Relaxed point defects in Ba6Ta5O18 (R-3m)

Each is one defect in a periodic cell, named by the atoms that it adds and removes. Nearby atoms may have rearranged, and its site needn't be the most stable one. Unless it was free, the lattice is the bulk crystal's, which may come from another functional.

One O vacancy (Ba18O53Ta15), relaxed in r2SCAN:
86
Lattice="8.698 5.0218 0 -8.698 -15.0654 0 -28.9934 -36.8266 -14.2048" pbc="T T T"
Ta -26.1 -41.848 -14.181
Ta -23.201 -36.823 -14.194
Ta -20.3 -31.801 -14.181
O -24.657 -35.982 -13.051
O -34.788 -48.543 -13.042
O -33.346 -46.034 -13.043
O -30.448 -46.031 -13.034
O -31.893 -43.525 -13.041
Ba -28.999 -43.52 -12.996
O -30.44 -41.011 -13.04
O -27.546 -41.008 -13.034
O -28.996 -38.496 -13.045
Ba -26.1 -38.502 -12.975
O -27.544 -35.993 -13.04
Ba -23.197 -33.474 -12.976
Ta -28.993 -40.181 -11.787
Ta -26.075 -35.165 -11.822
Ta -23.191 -30.13 -11.787
O -24.658 -39.336 -10.766
O -21.754 -34.303 -10.765
O -18.883 -29.27 -10.806
O -29.01 -41.821 -10.745
O -27.568 -39.336 -10.736
O -26.092 -36.809 -10.743
O -24.66 -34.325 -10.741
O -23.206 -31.783 -10.737
O -21.777 -29.291 -10.744
Ba -23.149 -36.853 -10.513
Ba -20.305 -31.837 -10.484
Ba -17.374 -26.761 -10.484
Ta -20.164 -28.535 -9.41
Ta -23.194 -33.522 -9.308
Ta -17.36 -23.416 -9.309
O -23.129 -35.173 -8.444
O -21.782 -32.675 -8.441
O -18.77 -32.608 -8.434
O -20.429 -30.03 -8.382
O -15.936 -27.7 -8.433
O -19 -27.558 -8.382
O -17.387 -25.061 -8.443
O -15.896 -22.646 -8.445
Ba -17.352 -30.156 -7.857
Ba -14.538 -25.178 -7.893
Ba -11.56 -20.021 -7.895
Ba -17.419 -26.782 -6.257
Ba -11.608 -16.722 -6.255
Ba -14.519 -21.751 -6.19
O -13.049 -24.222 -5.752
O -11.644 -21.787 -5.752
O -15.99 -24.26 -5.728
O -13.083 -19.224 -5.731
O -10.128 -19.225 -5.734
O -8.69 -16.769 -5.731
O -10.195 -14.203 -5.746
O -7.221 -14.223 -5.727
O -5.813 -11.749 -5.731
Ta -11.618 -23.426 -4.878
Ta -8.706 -18.412 -4.861
Ta -5.802 -13.387 -4.861
Ba -11.607 -20.082 -3.686
Ba -8.716 -15.059 -3.68
Ba -5.807 -10.039 -3.682
O -10.169 -17.564 -3.422
O -7.241 -17.567 -3.426
O -5.806 -15.079 -3.421
O -7.273 -12.545 -3.416
O -4.352 -12.547 -3.418
O -2.917 -10.057 -3.439
O -4.371 -7.523 -3.422
O -1.448 -7.512 -3.437
O -0.013 -5.027 -3.418
Ta -5.807 -16.737 -2.371
Ta -2.908 -11.71 -2.379
Ta -0.011 -6.69 -2.383
Ba -5.81 -13.386 -1.203
Ba -2.909 -8.368 -1.201
Ba -0.008 -3.341 -1.196
O -4.353 -10.877 -1.139
O -1.469 -10.879 -1.138
O -0.013 -8.361 -1.132
O -1.452 -5.862 -1.134
O 1.438 -5.856 -1.132
O 2.891 -3.333 -1.131
O 1.442 -0.836 -1.139
O 4.338 -0.836 -1.133
O 5.791 1.679 -1.135
